Relaxed surfaces of Si5C2N4 (Cmc21)

Miller indices refer to the conventional cell with roughly a = 3.0 Å, b = 10.1 Å, c = 15.8 Å. A slab's termination, or an adsorbate's site, needn't be the most stable one. Unless it was free, the lattice is the bulk crystal's, which may come from another functional.

A (001) slab (4 C, 8 N and 10 Si atoms), relaxed in r2SCAN with the first 7 atoms held:
22
Lattice="2.9646 0 0 1.4823 4.9325 0 0 0 28.3745" pbc="T T F"
N 1.482 4.566 11.928
Si 2.965 0.429 13.456
N 1.482 1.375 13.602
N 1.482 4.203 14.772
Si 1.482 2.469 14.977
C 2.965 1.981 15.968
Si 2.965 0.142 16.311
N 2.965 0.752 6.882
Si 2.965 2.305 7.294
C 1.482 3.04 8.001
Si 1.482 4.854 8.329
C 1.482 0.308 9.441
Si 1.482 2.1 9.741
N 2.965 2.628 10.517
Si 2.965 4.293 11.03
C 2.965 4.64 17.348
Si 2.965 2.833 17.641
N 1.482 2.344 18.482
Si 1.482 0.67 18.966
N 2.965 0.326 19.81
Si 1.482 4.036 21.038
N 2.965 3.564 21.517

A (010) slab (12 C, 24 N and 30 Si atoms), relaxed in r2SCAN:
66
Lattice="2.9646 0 0 0 15.8248 0 0 0 29.2397" pbc="T T F"
Si 0 2.456 6.595
N 1.482 1.738 7.296
Si 1.482 5.191 7.543
C 0 4.232 7.591
N 1.482 6.65 8.387
Si 1.482 1.255 8.959
N 0 13.487 9.053
N 0 0.457 9.359
Si 0 6.837 9.36
C 1.482 10.899 9.497
Si 0 3.911 9.564
Si 0 11.941 9.743
C 1.482 2.899 9.942
N 0 8.376 10.027
Si 0 14.749 10.196
Si 1.482 9.29 10.311
N 0 5.466 10.417
N 1.482 14.667 11.177
C 0 12.233 11.706
Si 1.482 2.592 11.783
N 1.482 9.727 11.999
Si 0 5.262 12.174
Si 1.482 13.227 12.17
N 0 1.793 12.276
Si 0 10.563 12.493
C 1.482 4.27 12.626
N 0 6.658 13.219
Si 0 1.292 13.95
N 1.482 13.397 13.927
Si 1.482 6.803 14.177
N 1.482 0.417 14.266
C 0 10.806 14.326
Si 1.482 3.937 14.482
Si 1.482 11.85 14.758
C 0 2.894 14.913
N 1.482 8.329 14.974
Si 1.482 14.715 15.062
N 1.482 5.485 15.313
Si 0 9.205 15.29
N 0 14.57 16.021
C 1.482 12.182 16.614
Si 0 2.65 16.747
N 0 9.705 16.963
Si 1.482 5.314 17.069
Si 0 13.174 17.066
N 1.482 1.815 17.241
C 0 4.32 17.533
Si 1.482 10.504 17.457
N 1.482 6.755 18.063
N 0 13.378 18.822
Si 1.482 1.378 18.929
Si 0 6.836 19.044
N 0 0.463 19.212
C 1.482 10.812 19.298
Si 0 4.029 19.497
C 1.482 2.987 19.742
Si 0 11.823 19.675
N 0 8.37 19.88
Si 0 14.75 19.879
N 0 5.574 20.187
Si 1.482 9.167 20.281
N 1.482 14.562 20.853
C 0 12.145 21.649
Si 1.482 13.104 21.697
N 1.482 9.65 21.944
Si 0 10.368 22.645

A (100) slab (28 C, 56 N and 70 Si atoms), relaxed in r2SCAN:
154
Lattice="9.8651 0 0 0 15.8248 0 0 0 22.6138" pbc="T T F"
N 9.155 5.418 6.625
N 0.71 13.331 6.625
C 1.955 4.226 6.736
C 7.91 12.139 6.736
C 4.623 2.802 6.755
C 5.242 10.715 6.755
N 0.527 0.363 6.935
N 9.338 8.275 6.935
N 7.298 1.646 6.954
Si 0.256 4.026 7.021
N 6.482 6.782 6.987
N 2.567 9.558 6.954
Si 9.609 11.938 7.021
N 3.383 14.694 6.987
Si 5.697 1.448 7.122
Si 2.913 2.748 7.061
Si 7.46 5.506 7.071
Si 0.177 6.856 7.099
Si 4.168 9.36 7.122
Si 6.952 10.66 7.061
Si 2.405 13.418 7.071
Si 9.688 14.768 7.099
Si 5.095 3.935 8.165
Si 2.493 5.257 8.208
N 4.219 5.475 8.171
Si 4.771 11.847 8.165
Si 7.372 13.169 8.208
N 5.646 13.387 8.171
Si 0.713 1.273 8.321
Si 7.772 2.522 8.288
C 9.571 2.879 8.299
C 6.956 4.242 8.267
N 1.339 6.586 8.326
Si 5.399 6.804 8.297
Si 9.152 9.186 8.321
Si 2.093 10.434 8.288
C 0.294 10.791 8.299
C 2.909 12.155 8.267
N 8.526 14.499 8.326
Si 4.466 14.717 8.297
N 5.29 0.384 8.423
N 2.359 1.801 8.397
N 4.576 8.296 8.423
N 7.506 9.713 8.397
N 0.364 0.438 9.847
N 7.299 1.801 9.849
Si 2.878 2.638 9.846
C 4.685 2.951 9.789
Si 0.178 3.96 9.811
C 2.013 4.316 9.79
Si 7.377 5.266 9.82
N 9.128 5.491 9.768
N 6.278 6.608 9.839
Si 0.421 6.822 9.85
N 9.501 8.351 9.847
N 2.566 9.714 9.849
Si 6.987 10.55 9.846
C 5.18 10.864 9.789
Si 9.687 11.873 9.811
C 7.852 12.228 9.79
Si 2.488 13.178 9.82
N 0.737 13.403 9.768
N 3.587 14.52 9.839
Si 9.444 14.734 9.85
Si 5.633 1.309 9.852
Si 4.232 9.221 9.852
N 5.289 0.431 11.307
Si 0.705 1.313 11.307
N 2.366 1.818 11.307
Si 7.782 2.61 11.307
C 9.6 2.93 11.307
Si 5.093 3.964 11.307
C 6.937 4.278 11.307
Si 2.481 5.282 11.307
N 4.194 5.495 11.307
N 1.369 6.649 11.307
Si 5.35 6.803 11.307
N 4.576 8.343 11.307
Si 9.16 9.226 11.307
N 7.499 9.731 11.307
Si 2.083 10.522 11.307
C 0.265 10.842 11.307
Si 4.773 11.876 11.307
C 2.928 12.19 11.307
Si 7.384 13.195 11.307
N 5.671 13.407 11.307
N 8.496 14.562 11.307
Si 4.515 14.715 11.307
N 0.364 0.438 12.767
Si 5.633 1.309 12.761
N 7.299 1.801 12.765
Si 2.878 2.638 12.768
C 4.685 2.951 12.825
Si 0.178 3.96 12.803
C 2.013 4.316 12.824
Si 7.377 5.266 12.794
N 9.128 5.491 12.846
N 6.278 6.608 12.774
Si 0.421 6.822 12.764
N 9.501 8.351 12.767
Si 4.232 9.221 12.761
N 2.566 9.714 12.765
Si 6.987 10.55 12.768
C 5.18 10.864 12.825
Si 9.687 11.873 12.803
C 7.852 12.228 12.824
Si 2.488 13.178 12.794
N 0.737 13.403 12.846
N 3.587 14.52 12.774
Si 9.444 14.734 12.764
N 5.29 0.384 14.191
N 2.359 1.801 14.217
N 4.576 8.296 14.191
N 7.506 9.713 14.217
Si 0.713 1.273 14.292
Si 7.772 2.522 14.326
C 9.571 2.879 14.315
C 6.956 4.242 14.346
N 1.339 6.586 14.287
Si 5.399 6.804 14.317
Si 9.152 9.186 14.292
Si 2.093 10.434 14.326
C 0.294 10.791 14.315
C 2.909 12.155 14.346
N 8.526 14.499 14.287
Si 4.466 14.717 14.317
Si 5.095 3.935 14.448
Si 2.493 5.257 14.406
N 4.219 5.475 14.443
Si 4.771 11.847 14.448
Si 7.372 13.169 14.406
N 5.646 13.387 14.443
Si 5.697 1.448 15.492
Si 7.46 5.506 15.543
Si 0.177 6.856 15.515
Si 4.168 9.36 15.492
Si 2.405 13.418 15.543
Si 9.688 14.768 15.515
Si 2.913 2.748 15.553
Si 0.256 4.026 15.593
N 6.482 6.782 15.627
Si 6.952 10.66 15.553
Si 9.609 11.938 15.593
N 3.383 14.694 15.627
N 0.527 0.363 15.679
N 7.298 1.646 15.66
N 9.338 8.275 15.679
N 2.567 9.558 15.66
C 4.623 2.802 15.859
C 1.955 4.226 15.878
C 5.242 10.715 15.859
C 7.91 12.139 15.878
N 9.155 5.418 15.989
N 0.71 13.331 15.989

A (021) slab (12 C, 24 N and 30 Si atoms), relaxed in r2SCAN with the first 31 atoms held:
66
Lattice="2.9646 0 0 1.4823 16.5757 0 0 0 28.7532" pbc="T T F"
Si 2.965 2.007 11.528
Si 2.965 8.715 11.569
Si 1.482 6.062 12.02
C 2.965 14.645 11.996
Si 1.482 15.772 12.104
N 2.965 10.353 12.204
C 1.482 7.914 12.329
N 1.482 2.149 12.475
N 2.965 5.43 12.735
Si 1.482 10.774 13.064
N 1.482 12.469 13.368
Si 2.965 13.4 13.402
C 2.965 0.071 13.758
Si 1.482 1.162 13.928
Si 1.482 8.134 14.187
Si 2.965 5.444 14.467
N 1.482 9.862 14.562
N 2.965 14.373 14.835
C 2.965 7.267 14.916
N 1.482 4.697 15.023
Si 1.482 15.298 15.064
N 1.482 1.873 15.523
Si 1.482 3.475 16.237
Si 1.482 10.183 16.278
Si 2.965 7.53 16.729
C 1.482 16.113 16.705
Si 1.482 0.664 16.813
N 1.482 11.82 16.913
C 2.965 9.382 17.038
N 2.965 3.617 17.184
N 1.482 6.898 17.444
Si 1.482 7.295 6.712
Si 2.965 4.602 7.206
N 1.482 8.939 7.525
C 2.965 6.469 7.568
N 1.482 3.954 7.971
Si 2.965 9.176 8.364
N 2.965 10.917 8.824
C 2.965 15.31 8.942
Si 1.482 11.592 9.278
Si 2.965 6.593 9.447
Si 1.482 16.127 9.387
Si 1.482 3.943 9.711
N 2.965 8.341 9.862
N 1.482 13.029 10.038
C 1.482 5.762 10.197
Si 2.965 14.032 10.231
N 2.965 3.182 10.263
N 2.965 0.428 10.846
Si 2.965 12.243 17.794
N 2.965 13.961 18.065
Si 1.482 14.873 18.145
C 1.482 1.503 18.464
Si 2.965 2.593 18.602
Si 2.965 9.689 18.974
Si 1.482 6.88 19.227
N 2.965 11.355 19.255
C 1.482 8.715 19.418
N 1.482 15.839 19.604
N 2.965 6.182 19.777
Si 1.482 0.167 19.879
N 2.965 3.354 20.159
Si 2.965 4.911 21.005
Si 2.965 2.082 21.295
C 1.482 1.156 21.427
N 1.482 4.854 21.805
